Relaxed crystal structures

GaSiTe3 (P-31m), relaxed in r2SCAN+rVV10:
{"group": "P-31m", "cell": {"a": 6.887, "c": 7.111}, "sites": [["Ga", "2c", "1/3", "2/3", 0], ["Si", "2e", 0, 0, 0.1615], ["Te", "6k", 0.3515, 0, 0.2524]]}

GaGeTe3 (P-31m), relaxed in r2SCAN+rVV10:
{"group": "P-31m", "cell": {"a": 6.957, "c": 7.138}, "sites": [["Ga", "2c", "1/3", "2/3", 0], ["Ge", "2e", 0, 0, 0.1679], ["Te", "6k", 0.3597, 0, 0.2516]]}
